Relaxed crystal structures

CaLaN4 (C2), relaxed in r2SCAN+rVV10:
{"group": "C2", "cell": {"a": 6.495, "b": 4.031, "c": 6.472, "beta": 103.65}, "sites": [["Ca", "2a", 0, 0, 0], ["La", "2b", 0, 0.4126, 0.5], ["N", "4c", 0.1996, 0.5806, 0.1902], ["N", "4c", 0.1985, 0.8443, 0.706]]}

CaLaN4 (P4/mmm), relaxed in r2SCAN+rVV10:
{"group": "P4/mmm", "cell": {"a": 3.657, "c": 6.133}, "sites": [["Ca", "1a", 0, 0, 0], ["La", "1d", 0.5, 0.5, 0.5], ["N", "2g", 0, 0, 0.3916], ["N", "2h", 0.5, 0.5, 0.1013]]}

ScZrN2 (P4/mmm), relaxed in r2SCAN+rVV10:
{"group": "P4/mmm", "cell": {"a": 3.206, "c": 4.523}, "sites": [["Sc", "1a", 0, 0, 0], ["Zr", "1d", 0.5, 0.5, 0.5], ["N", "1b", 0, 0, 0.5], ["N", "1c", 0.5, 0.5, 0]]}

YTa3N6 (P21/m), relaxed in r2SCAN+rVV10:
{"group": "P2_1/m", "cell": {"a": 8.511, "b": 3.145, "c": 8.84, "beta": 107.63}, "sites": [["Y", "2e", 0.0761, 0.25, 0.196], ["Ta", "2e", 0.1642, 0.25, 0.5853], ["Ta", "2e", 0.485, 0.25, 0.3275], ["Ta", "2e", 0.6809, 0.25, 0.0101], ["N", "2e", 0.1383, 0.25, 0.9492], ["N", "2e", 0.3861, 0.25, 0.5323], ["N", "2e", 0.4716, 0.25, 0.0953], ["N", "2e", 0.6929, 0.25, 0.7666], ["N", "2e", 0.7536, 0.25, 0.2727], ["N", "2e", 0.9254, 0.25, 0.5918]]}
